Relaxed structures from a DFT study of these cases:
- a top Hf atom (originally bonded to 4 O and 3 Cl) carrying 2 acac (the surface has 2 Cl fewer) on chlorinated monoclinic HfO2(-111), with 9.2 Cl per nm²
- a top Hf atom (originally bonded to 4 O and 3 Cl) carrying 3 acac (the surface has 3 Cl fewer) on chlorinated monoclinic HfO2(-111), with 9.2 Cl per nm²
- the reaction Hf(acac)2* + Cl* + Hacac(g) → Hf(acac)3* + HCl(g) at a top Hf atom (originally bonded to 4 O and 3 Cl) on chlorinated monoclinic HfO2(-111), with 9.2 Cl per nm²
- the reaction Hf(acac)3* + Cl* → Hf vacancy + HfCl(acac)3(g) at a top Hf atom (originally bonded to 4 O and 3 Cl) on chlorinated monoclinic HfO2(-111), with 9.2 Cl per nm²
- the reaction Hf* + 4 Cl* → Hf vacancy + HfCl4(g) at a top Hf atom (originally bonded to 4 O and 3 Cl) on chlorinated monoclinic HfO2(-111), with 9.2 Cl per nm²
- the reaction Hf* + 4 Cl* + 3 Hacac(g) → Hf vacancy + HfCl(acac)3(g) + 3 HCl(g) at a top Hf atom (originally bonded to 4 O and 3 Cl) on chlorinated monoclinic HfO2(-111), with 9.2 Cl per nm²

They can include metastable forms and reference structures, such as a clean host or a free molecule. Learned potentials proposed many of the starting structures, and made any amorphous part.

A slab (C15Cl21H21Hf36O66), relaxed in r2SCAN+rVV10 with the first 42 atoms held:
159
Lattice="11.8704 0 0 -4.9449 11.0328 0 0 0 30" pbc="T T F"
Cl 4.511 2.11 6
Cl -1.092 5.788 6.001
Cl 5.171 9.465 6
Cl -0.351 2.509 6.469
Cl 5.913 6.187 6.468
Cl 0.31 9.863 6.469
Cl 7.944 3.608 6.684
Cl 2.34 7.286 6.684
Cl -3.265 10.963 6.684
Cl 7.888 0.628 6.99
Cl 2.283 4.305 6.99
Cl -3.322 7.982 6.99
O 10.39 0.469 8.192
Hf 9.594 2.335 8.177
O 4.785 4.146 8.191
Hf 3.989 6.012 8.177
O -0.821 7.824 8.192
Hf -1.616 9.69 8.177
Hf 3.752 2.41 8.281
Hf -1.853 6.087 8.281
Hf 4.413 9.765 8.281
O 4.139 0.48 8.472
O -1.466 4.158 8.473
O 4.799 7.835 8.473
Hf 6.124 0.074 8.667
Hf 0.519 3.752 8.666
Hf 6.784 7.429 8.666
O 1.78 2.051 8.759
O 8.045 5.729 8.76
O 2.44 9.406 8.759
Hf 0.452 0.42 8.874
Hf 6.717 4.098 8.874
Hf 1.112 7.775 8.874
O 5.896 2.092 9.122
O 0.29 5.77 9.121
O 6.556 9.447 9.121
O -0.585 2.196 9.509
O 5.681 5.873 9.509
O 0.076 9.551 9.509
O 8.383 2.891 9.671
O 2.777 6.569 9.671
O -2.828 10.246 9.671
O 3.766 2.937 10.377
O -1.847 6.573 10.418
O 4.437 10.288 10.363
O 6.601 0.21 10.739
O 0.998 3.86 10.746
O 7.301 7.537 10.737
O 0.214 0.275 10.983
O 6.502 3.993 10.976
O 0.881 7.641 10.983
Hf 6.106 9.357 11.244
Hf 5.423 2.042 11.281
Hf -0.151 5.715 11.311
O 4.845 7.755 11.351
O 4.192 0.411 11.476
O -1.414 4.095 11.513
Hf -0.293 2.309 11.626
Hf 5.994 5.983 11.578
Hf 0.386 9.646 11.614
Hf 8.516 3.512 11.726
Hf 2.924 7.192 11.7
Hf -2.688 10.829 11.661
O -1.555 9.047 11.838
Hf 8.375 0.094 11.909
O 9.662 1.696 11.867
O 4.092 5.374 11.907
Hf 2.803 3.762 11.957
Hf -2.751 7.39 12.018
O 2.42 9.209 12.232
O 1.732 1.818 12.27
O 7.973 5.526 12.403
O 7.215 1.985 12.474
O 1.642 5.576 12.488
O -3.959 9.251 12.494
O 5.11 10.127 12.844
O 4.472 2.836 12.893
O -1.016 6.591 12.938
O 0.433 10.035 13.637
O -0.207 2.831 13.708
O 3.104 7.321 13.739
O 8.854 3.546 13.849
O -2.32 10.963 13.777
Cl 5.956 6.971 13.929
O 7.937 0.031 13.966
O 2.387 3.649 14.042
O -3.079 7.409 14.185
O 0.212 0.078 14.358
Hf 1.506 1.701 14.381
Hf 2.243 9.048 14.431
Hf -3.524 9.4 14.533
Hf 7.559 2.015 14.583
O 6.442 3.901 14.578
Hf 7.88 5.373 14.631
Hf 2.2 5.708 14.565
Hf 5.086 10.611 14.78
O 0.894 7.442 14.911
O 5.703 1.463 15.033
Hf 4.462 3.325 14.971
O 9.579 1.468 15.119
Hf -1.099 7.154 15.137
Hf -0.594 10.979 15.065
Hf -1.408 3.333 15.227
O -1.999 5.3 15.229
O 3.849 5.174 15.407
O -1.69 9.169 15.391
O 3.207 1.636 15.494
O 3.862 9.267 15.517
Cl 0.602 4.869 16.284
Cl 6.728 9.295 16.428
Cl 0.227 1.913 16.674
Cl 1.052 10.003 16.669
Cl 7.264 6.166 16.782
Cl 8.405 3.145 16.882
H 3.41 7.415 16.913
H -2.869 10.979 17.423
Cl 4.989 3.18 17.521
Cl -1.208 7.199 17.572
H 1.941 7.27 17.929
C 3.014 7.466 17.934
H -1.985 9.552 18.083
H 3.218 8.482 18.27
C -2.484 10.49 18.319
C 3.742 6.449 18.738
O 3.144 5.326 18.905
H -3.367 10.272 18.928
H 5.457 7.68 18.992
C 3.324 0.421 19.054
O 2.903 1.626 19.074
H -0.744 5.07 19.088
C 5.015 6.721 19.223
H -1.017 3.36 19.402
H 7.848 5.407 19.629
H -0.143 10.01 19.589
C 4.489 0.006 19.695
Hf 3.61 3.479 19.749
O 1.486 3.568 19.738
C -0.742 4.304 19.873
C 5.789 5.763 19.88
H 7.488 7.086 20.052
O 5.364 4.603 20.192
C 7.211 6.051 20.242
C 0.637 4.203 20.433
C 5.24 0.879 20.483
H -1.477 4.584 20.625
H 7.333 0.969 20.738
O 4.926 2.1 20.685
H 1.717 10.379 21.024
C 6.491 0.412 21.157
H 7.382 5.792 21.288
O 3.18 3.99 21.719
C 0.955 4.776 21.677
H 6.445 0.657 22.219
H 0.179 5.29 22.225
C 2.195 4.603 22.274
H 3.305 5.8 23.625
C 2.463 5.105 23.657
H 1.598 5.597 24.095
H 2.769 4.268 24.287

A slab (C15Cl21H21Hf36O66), relaxed in r2SCAN+rVV10 with the first 42 atoms held:
159
Lattice="11.8704 0 0 -4.9449 11.0328 0 0 0 30" pbc="T T F"
Cl 4.511 2.11 6
Cl -1.092 5.788 6.001
Cl 5.171 9.465 6
Cl -0.351 2.509 6.469
Cl 5.913 6.187 6.468
Cl 0.31 9.863 6.469
Cl 7.944 3.608 6.684
Cl 2.34 7.286 6.684
Cl -3.265 10.963 6.684
Cl 7.888 0.628 6.99
Cl 2.283 4.305 6.99
Cl -3.322 7.982 6.99
O 10.39 0.469 8.192
Hf 9.594 2.335 8.177
O 4.785 4.146 8.191
Hf 3.989 6.012 8.177
O -0.821 7.824 8.192
Hf -1.616 9.69 8.177
Hf 3.752 2.41 8.281
Hf -1.853 6.087 8.281
Hf 4.413 9.765 8.281
O 4.139 0.48 8.472
O -1.466 4.158 8.473
O 4.799 7.835 8.473
Hf 6.124 0.074 8.667
Hf 0.519 3.752 8.666
Hf 6.784 7.429 8.666
O 1.78 2.051 8.759
O 8.045 5.729 8.76
O 2.44 9.406 8.759
Hf 0.452 0.42 8.874
Hf 6.717 4.098 8.874
Hf 1.112 7.775 8.874
O 5.896 2.092 9.122
O 0.29 5.77 9.121
O 6.556 9.447 9.121
O -0.585 2.196 9.509
O 5.681 5.873 9.509
O 0.076 9.551 9.509
O 8.383 2.891 9.671
O 2.777 6.569 9.671
O -2.828 10.246 9.671
O 3.766 2.937 10.377
O -1.847 6.573 10.419
O 4.437 10.288 10.363
O 6.601 0.21 10.739
O 0.998 3.86 10.746
O 7.301 7.537 10.738
O 0.214 0.275 10.983
O 6.503 3.993 10.976
O 0.881 7.641 10.983
Hf 6.106 9.357 11.243
Hf 5.422 2.042 11.281
Hf -0.151 5.715 11.311
O 4.844 7.755 11.351
O 4.192 0.411 11.476
O -1.414 4.095 11.513
Hf -0.293 2.309 11.626
Hf 5.993 5.983 11.577
Hf 0.386 9.646 11.613
Hf 8.516 3.512 11.726
Hf 2.923 7.192 11.7
Hf -2.688 10.829 11.661
O -1.555 9.047 11.838
Hf 8.375 0.094 11.908
O 9.662 1.696 11.867
O 4.092 5.374 11.907
Hf 2.803 3.762 11.956
Hf -2.751 7.389 12.018
O 2.42 9.209 12.231
O 1.732 1.818 12.27
O 7.973 5.526 12.403
O 7.215 1.985 12.474
O 1.642 5.576 12.489
O -3.959 9.251 12.494
O 5.11 10.127 12.844
O 4.472 2.836 12.893
O -1.016 6.59 12.938
O 0.433 10.035 13.637
O -0.207 2.832 13.708
O 3.104 7.321 13.739
O 8.854 3.546 13.849
O -2.319 10.963 13.778
Cl 5.956 6.971 13.928
O 7.938 0.032 13.965
O 2.387 3.649 14.042
O -3.079 7.41 14.186
O 0.213 0.078 14.357
Hf 1.506 1.702 14.38
Hf 2.243 9.048 14.431
Hf -3.523 9.4 14.533
Hf 7.559 2.015 14.582
O 6.442 3.901 14.577
Hf 7.879 5.373 14.631
Hf 2.2 5.708 14.565
Hf 5.087 10.611 14.78
O 0.895 7.442 14.912
O 5.703 1.463 15.033
Hf 4.462 3.325 14.971
O 9.579 1.468 15.119
Hf -1.099 7.154 15.138
Hf -0.594 10.978 15.066
Hf -1.408 3.333 15.227
O -2 5.301 15.23
O 3.849 5.173 15.408
O -1.689 9.169 15.391
O 3.207 1.636 15.494
O 3.864 9.267 15.515
Cl 0.6 4.87 16.284
Cl 6.728 9.295 16.427
Cl 0.227 1.914 16.674
Cl 1.057 10.002 16.666
Cl 7.26 6.165 16.783
Cl 8.405 3.145 16.882
H 3.43 7.457 16.923
H -2.865 10.988 17.415
Cl 4.991 3.176 17.52
Cl -1.21 7.2 17.572
H 1.938 7.249 17.895
C 3.005 7.469 17.933
H -1.992 9.557 18.082
H 3.173 8.481 18.302
C -2.484 10.499 18.314
C 3.736 6.453 18.735
O 3.144 5.325 18.897
H -3.37 10.291 18.922
C 3.33 0.429 19.044
H 5.437 7.698 19.003
O 2.901 1.631 19.08
H -0.746 5.096 19.114
C 5.004 6.734 19.228
H -1.005 3.38 19.404
H -0.114 10.026 19.536
H 7.848 5.455 19.633
C 4.511 0.018 19.657
Hf 3.615 3.483 19.748
O 1.489 3.572 19.748
C -0.734 4.319 19.888
C 5.783 5.779 19.884
H 7.464 7.121 20.085
O 5.367 4.614 20.186
C 7.2 6.079 20.255
C 5.273 0.891 20.433
C 0.648 4.221 20.439
H 7.373 0.992 20.592
H -1.467 4.584 20.648
O 4.949 2.105 20.66
H 1.78 10.401 20.921
C 6.554 0.434 21.056
H 7.372 5.803 21.297
O 3.194 4.004 21.716
C 0.977 4.813 21.672
H 6.558 0.687 22.117
H 0.209 5.343 22.216
C 2.219 4.638 22.265
C 2.502 5.168 23.634
H 3.344 5.861 23.578
H 1.643 5.671 24.071
H 2.815 4.345 24.279

A slab (C15Cl21H21Hf36O66), relaxed in r2SCAN+rVV10 with the first 42 atoms held:
159
Lattice="11.8704 0 0 -4.9449 11.0328 0 0 0 30" pbc="T T F"
Cl 4.511 2.11 6
Cl -1.092 5.788 6.001
Cl 5.171 9.465 6
Cl -0.351 2.509 6.469
Cl 5.913 6.187 6.468
Cl 0.31 9.863 6.469
Cl 7.944 3.608 6.684
Cl 2.34 7.286 6.684
Cl -3.265 10.963 6.684
Cl 7.888 0.628 6.99
Cl 2.283 4.305 6.99
Cl -3.322 7.982 6.99
O 10.39 0.469 8.192
Hf 9.594 2.335 8.177
O 4.785 4.146 8.191
Hf 3.989 6.012 8.177
O -0.821 7.824 8.192
Hf -1.616 9.69 8.177
Hf 3.752 2.41 8.281
Hf -1.853 6.087 8.281
Hf 4.413 9.765 8.281
O 4.139 0.48 8.472
O -1.466 4.158 8.473
O 4.799 7.835 8.473
Hf 6.124 0.074 8.667
Hf 0.519 3.752 8.666
Hf 6.784 7.429 8.666
O 1.78 2.051 8.759
O 8.045 5.729 8.76
O 2.44 9.406 8.759
Hf 0.452 0.42 8.874
Hf 6.717 4.098 8.874
Hf 1.112 7.775 8.874
O 5.896 2.092 9.122
O 0.29 5.77 9.121
O 6.556 9.447 9.121
O -0.585 2.196 9.509
O 5.681 5.873 9.509
O 0.076 9.551 9.509
O 8.383 2.891 9.671
O 2.777 6.569 9.671
O -2.828 10.246 9.671
O 3.766 2.937 10.374
O -1.85 6.574 10.423
O 4.439 10.288 10.362
O 6.602 0.208 10.739
O 0.996 3.862 10.745
O 7.301 7.537 10.738
O 0.214 0.274 10.983
O 6.503 3.995 10.976
O 0.881 7.641 10.983
Hf 6.109 9.356 11.244
Hf 5.424 2.041 11.278
Hf -0.155 5.717 11.314
O 4.845 7.755 11.352
O 4.195 0.41 11.478
O -1.415 4.096 11.513
Hf -0.295 2.31 11.625
Hf 5.995 5.984 11.578
Hf 0.387 9.644 11.615
Hf 8.514 3.517 11.727
Hf 2.924 7.191 11.699
Hf -2.687 10.826 11.66
O -1.555 9.045 11.835
Hf 8.377 0.093 11.907
O 9.662 1.698 11.868
Hf 2.8 3.765 11.95
O 4.092 5.374 11.909
Hf -2.751 7.388 12.028
O 2.425 9.205 12.231
O 1.733 1.818 12.265
O 7.967 5.531 12.411
O 7.217 1.985 12.469
O 1.641 5.577 12.488
O -3.958 9.249 12.499
O 5.114 10.129 12.843
O 4.468 2.842 12.884
O -1.017 6.589 12.946
O 0.431 10.014 13.637
O -0.208 2.834 13.705
O 3.107 7.312 13.74
O 8.851 3.551 13.85
O -2.316 10.961 13.773
Cl 5.954 6.982 13.934
O 7.943 0.029 13.964
O 2.384 3.651 14.036
O -3.076 7.416 14.202
O 0.214 0.083 14.355
Hf 1.505 1.702 14.372
Hf 2.253 9.044 14.432
Hf -3.518 9.405 14.542
Hf 7.561 2.014 14.575
O 6.438 3.899 14.57
Hf 2.197 5.709 14.564
Hf 7.861 5.382 14.655
Hf 5.092 10.61 14.779
O 0.9 7.441 14.927
O 5.699 1.45 14.975
Hf 4.46 3.317 14.951
O 9.584 1.469 15.115
Hf -0.593 10.974 15.059
Hf -1.418 3.341 15.219
O -2.022 5.309 15.242
Hf -1.102 7.154 15.161
O 3.829 5.151 15.438
O -1.688 9.182 15.409
O 3.204 1.633 15.486
O 3.878 9.26 15.51
Cl 0.557 4.9 16.27
Cl 6.765 9.323 16.453
Cl 1.092 10.005 16.65
Cl 0.234 1.936 16.672
Cl 7.195 6.136 16.804
Cl 8.415 3.143 16.88
H 4.263 7.147 17.045
Cl 5.091 2.989 17.445
Cl -1.284 7.245 17.59
H 3.001 8.172 17.788
H 1.795 0.241 17.976
C 3.807 7.469 17.984
H 4.604 7.97 18.541
C 3.354 6.274 18.741
H -2.493 9.76 18.661
H 1.284 6.84 18.822
C -2.74 10.8 18.87
O 4.255 5.407 19.003
C 2.023 6.113 19.131
H 7.71 0.265 19.27
C 3.385 0.554 19.335
H -0.256 9.904 19.307
O 3.187 1.805 19.539
C -0.333 10.96 19.522
H -3.531 10.849 19.622
H -0.164 3.898 19.796
H 8.565 5.513 19.774
Hf 4.381 3.51 19.866
C 1.618 5.019 19.89
H -0.442 5.65 19.894
C 5.746 0.622 19.95
O 6.329 4.364 20.015
H 2.016 9.867 20.005
H 9.024 3.854 20.093
C 2.114 10.948 20.078
O 5.749 1.863 20.23
C 0.181 4.832 20.249
O 2.418 4.113 20.316
C 8.577 4.743 20.548
C 7.18 4.396 20.945
H 7.536 0.192 21.019
H 0.084 4.713 21.331
H 9.191 5.048 21.394
O 4.563 3.696 21.913
C 6.858 4.115 22.289
C 5.577 3.798 22.706
H 7.637 4.191 23.034
C 5.268 3.565 24.149
H 4.866 2.557 24.269
H 4.485 4.258 24.464
H 6.143 3.687 24.784

A slab (C15Cl21H21Hf36O66), relaxed in r2SCAN+rVV10 with the first 42 atoms held:
159
Lattice="11.8704 0 0 -4.9449 11.0328 0 0 0 30" pbc="T T F"
Cl 4.511 2.11 6
Cl -1.092 5.788 6.001
Cl 5.171 9.465 6
Cl -0.351 2.509 6.469
Cl 5.913 6.187 6.468
Cl 0.31 9.863 6.469
Cl 7.944 3.608 6.684
Cl 2.34 7.286 6.684
Cl -3.265 10.963 6.684
Cl 7.888 0.628 6.99
Cl 2.283 4.305 6.99
Cl -3.322 7.982 6.99
O 10.39 0.469 8.192
Hf 9.594 2.335 8.177
O 4.785 4.146 8.191
Hf 3.989 6.012 8.177
O -0.821 7.824 8.192
Hf -1.616 9.69 8.177
Hf 3.752 2.41 8.281
Hf -1.853 6.087 8.281
Hf 4.413 9.765 8.281
O 4.139 0.48 8.472
O -1.466 4.158 8.473
O 4.799 7.835 8.473
Hf 6.124 0.074 8.667
Hf 0.519 3.752 8.666
Hf 6.784 7.429 8.666
O 1.78 2.051 8.759
O 8.045 5.729 8.76
O 2.44 9.406 8.759
Hf 0.452 0.42 8.874
Hf 6.717 4.098 8.874
Hf 1.112 7.775 8.874
O 5.896 2.092 9.122
O 0.29 5.77 9.121
O 6.556 9.447 9.121
O -0.585 2.196 9.509
O 5.681 5.873 9.509
O 0.076 9.551 9.509
O 8.383 2.891 9.671
O 2.777 6.569 9.671
O -2.828 10.246 9.671
O 3.767 2.924 10.359
O -1.88 6.594 10.426
O 4.451 10.284 10.386
O 6.621 0.194 10.728
O 0.994 3.857 10.727
O 7.29 7.544 10.766
O 0.236 0.27 10.995
O 6.497 3.988 10.965
O 0.881 7.649 10.998
Hf 5.464 2.007 11.231
Hf -0.201 5.712 11.286
Hf 6.116 9.369 11.278
O 4.851 7.763 11.409
O 4.208 0.406 11.484
O -1.42 4.082 11.509
Hf -0.272 2.289 11.604
Hf 5.977 5.979 11.572
Hf 8.505 3.485 11.716
Hf 2.914 7.197 11.713
Hf 0.398 9.652 11.652
Hf -2.671 10.808 11.691
O 4.06 5.372 11.849
O -1.547 9.036 11.83
Hf 8.389 0.1 11.936
O 9.672 1.697 11.86
Hf 2.785 3.772 11.909
Hf -2.78 7.415 12.062
O 1.783 1.818 12.277
O 2.462 9.215 12.26
O 7.941 5.509 12.412
O 7.219 1.974 12.453
O 1.579 5.575 12.458
O -3.951 9.256 12.586
O 4.507 2.867 12.803
O -1.11 6.529 12.937
O 5.167 10.179 12.886
O -0.142 2.761 13.611
O 0.507 10.067 13.647
O 3.037 7.253 13.755
O -2.303 10.987 13.804
O 8.849 3.551 13.853
O 8.027 0.088 14.012
O 2.524 3.735 14.03
Cl 5.789 6.742 13.996
O -3.211 7.317 14.266
Hf 1.541 1.684 14.397
Hf 1.906 5.718 14.522
Hf 2.246 9.038 14.463
O 0.255 0.117 14.562
O 6.456 3.855 14.639
Hf 7.842 5.351 14.584
Hf 7.613 1.991 14.69
Hf -3.428 9.38 14.692
Hf 4.534 3.168 14.752
Hf 5.109 10.671 14.833
O 5.659 1.436 14.89
O 0.103 5.073 15.03
O 0.92 7.484 15.003
O -1.461 8.937 14.954
Hf -1.276 3.49 15.079
Hf -1.077 6.92 15.115
Hf -0.64 10.893 15.143
O 9.693 1.585 15.267
O 3.298 1.732 15.452
O 3.854 9.302 15.532
O -2.292 5.199 15.553
Cl 3.661 5.154 16.27
Cl 6.551 8.979 16.255
Cl 0.451 2.52 16.645
Cl 1.094 10.031 16.703
Cl -2.567 10.535 16.921
Cl 7.027 5.839 16.969
Cl 7.619 2.404 17.106
Cl -1.146 7.23 17.506
H 3.886 8.301 17.608
H 3.016 2.712 17.938
H 4.118 1.446 18.441
H -0.446 4.801 18.369
C 3.829 8.221 18.701
C 3.473 2.247 18.813
O 5.23 3.796 18.836
H 2.996 7.56 18.942
O 5.22 6.377 19.144
H 3.649 9.222 19.091
O 8.947 4.739 19.18
C 5.113 7.64 19.19
H 2.697 1.813 19.439
C -0.599 4.385 19.365
Hf 6.87 4.985 19.431
C 4.323 3.238 19.533
C 9.863 3.917 19.522
H 0.121 3.595 19.567
C 6.15 8.486 19.624
H 5.996 9.556 19.58
H -2.584 8.816 19.718
H 7.413 0.384 19.897
C 9.585 2.651 20.038
H -0.437 5.218 20.055
O 7.661 6.757 20.147
C 7.373 8.009 20.063
H 10.399 1.962 20.214
O 7.279 3.042 20.234
C 8.279 2.255 20.314
C -3.392 8.937 20.445
H -3.712 9.978 20.452
C 7.966 0.85 20.719
H 8.86 0.264 20.923
C 4.11 3.485 20.898
O 5.926 4.954 21.297
H 3.282 2.975 21.369
H -2.995 8.656 21.422
H 7.308 0.85 21.589
C 4.895 4.313 21.697
C 4.561 4.498 23.145
H 4.428 5.563 23.343
H 3.666 3.956 23.439
H 5.407 4.167 23.751

A slab (C15Cl21H21Hf36O66), relaxed in r2SCAN+rVV10 with the first 42 atoms held:
159
Lattice="11.8704 0 0 -4.9449 11.0328 0 0 0 30" pbc="T T F"
Cl 4.511 2.11 6
Cl -1.092 5.788 6.001
Cl 5.171 9.465 6
Cl -0.351 2.509 6.469
Cl 5.913 6.187 6.468
Cl 0.31 9.863 6.469
Cl 7.944 3.608 6.684
Cl 2.34 7.286 6.684
Cl -3.265 10.963 6.684
Cl 7.888 0.628 6.99
Cl 2.283 4.305 6.99
Cl -3.322 7.982 6.99
O 10.39 0.469 8.192
Hf 9.594 2.335 8.177
O 4.785 4.146 8.191
Hf 3.989 6.012 8.177
O -0.821 7.824 8.192
Hf -1.616 9.69 8.177
Hf 3.752 2.41 8.281
Hf -1.853 6.087 8.281
Hf 4.413 9.765 8.281
O 4.139 0.48 8.472
O -1.466 4.158 8.473
O 4.799 7.835 8.473
Hf 6.124 0.074 8.667
Hf 0.519 3.752 8.666
Hf 6.784 7.429 8.666
O 1.78 2.051 8.759
O 8.045 5.729 8.76
O 2.44 9.406 8.759
Hf 0.452 0.42 8.874
Hf 6.717 4.098 8.874
Hf 1.112 7.775 8.874
O 5.896 2.092 9.122
O 0.29 5.77 9.121
O 6.556 9.447 9.121
O -0.585 2.196 9.509
O 5.681 5.873 9.509
O 0.076 9.551 9.509
O 8.383 2.891 9.671
O 2.777 6.569 9.671
O -2.828 10.246 9.671
O 3.767 2.925 10.359
O -1.88 6.594 10.425
O 4.452 10.284 10.385
O 6.621 0.194 10.728
O 0.994 3.857 10.727
O 7.29 7.544 10.766
O 0.236 0.27 10.996
O 6.497 3.988 10.965
O 0.881 7.65 10.998
Hf 5.464 2.007 11.231
Hf -0.201 5.712 11.286
Hf 6.116 9.369 11.277
O 4.851 7.763 11.408
O 4.208 0.406 11.483
O -1.42 4.082 11.508
Hf -0.272 2.289 11.605
Hf 5.977 5.979 11.572
Hf 8.505 3.486 11.716
Hf 2.915 7.197 11.713
Hf 0.398 9.652 11.652
Hf -2.671 10.808 11.691
O 4.061 5.372 11.85
O -1.546 9.036 11.83
Hf 8.389 0.1 11.935
O 9.673 1.697 11.86
Hf 2.785 3.772 11.91
Hf -2.78 7.415 12.062
O 1.783 1.819 12.277
O 2.462 9.215 12.26
O 7.941 5.509 12.412
O 7.219 1.974 12.453
O 1.579 5.575 12.458
O -3.95 9.256 12.586
O 4.506 2.866 12.803
O -1.11 6.528 12.937
O 5.168 10.178 12.885
O -0.142 2.762 13.611
O 0.507 10.068 13.647
O 3.037 7.253 13.755
O -2.302 10.988 13.804
O 8.849 3.552 13.852
O 8.027 0.087 14.011
O 2.525 3.735 14.03
Cl 5.789 6.743 13.996
O -3.211 7.318 14.266
Hf 1.54 1.684 14.396
Hf 1.906 5.718 14.522
Hf 2.246 9.039 14.464
O 0.256 0.116 14.561
O 6.456 3.856 14.637
Hf 7.842 5.352 14.585
Hf 7.614 1.992 14.687
Hf -3.427 9.38 14.692
Hf 4.534 3.169 14.751
Hf 5.11 10.669 14.832
O 5.661 1.437 14.894
O 0.103 5.073 15.03
O 0.92 7.484 15.004
O -1.46 8.938 14.954
Hf -1.277 3.49 15.08
Hf -1.076 6.92 15.115
Hf -0.639 10.893 15.144
O 9.695 1.583 15.262
O 3.298 1.732 15.451
O 3.854 9.301 15.533
O -2.291 5.2 15.553
Cl 3.662 5.155 16.269
Cl 6.553 8.979 16.255
Cl 0.451 2.519 16.646
Cl 1.095 10.031 16.704
Cl -2.567 10.535 16.921
Cl 7.029 5.843 16.968
Cl 7.638 2.421 17.102
Cl -1.147 7.231 17.506
H 3.893 8.327 17.612
H 3.037 2.69 17.917
H 4.136 1.432 18.444
H -0.443 4.803 18.371
C 3.826 8.218 18.702
C 3.485 2.235 18.802
O 5.234 3.792 18.829
H 2.996 7.545 18.917
O 5.218 6.374 19.142
H 3.635 9.208 19.115
O 8.949 4.739 19.18
C 5.111 7.636 19.189
H 2.703 1.804 19.422
C -0.597 4.389 19.367
Hf 6.871 4.982 19.428
C 4.327 3.232 19.523
C 9.865 3.92 19.524
H 0.125 3.601 19.572
C 6.147 8.483 19.623
H 5.994 9.552 19.578
H -2.586 8.808 19.707
H 7.428 0.381 19.888
C 9.589 2.653 20.041
H -0.438 5.223 20.056
O 7.658 6.753 20.146
C 7.372 8.006 20.06
H 10.403 1.966 20.219
O 7.281 3.04 20.232
C 8.283 2.255 20.314
C -3.392 8.933 20.437
H -3.709 9.974 20.443
C 7.971 0.849 20.716
H 8.865 0.266 20.928
C 4.107 3.48 20.886
O 5.922 4.949 21.292
H 3.278 2.97 21.355
H -2.991 8.654 21.413
H 7.304 0.846 21.579
C 4.889 4.307 21.689
C 4.552 4.489 23.136
H 4.424 5.554 23.34
H 3.654 3.95 23.425
H 5.394 4.15 23.743
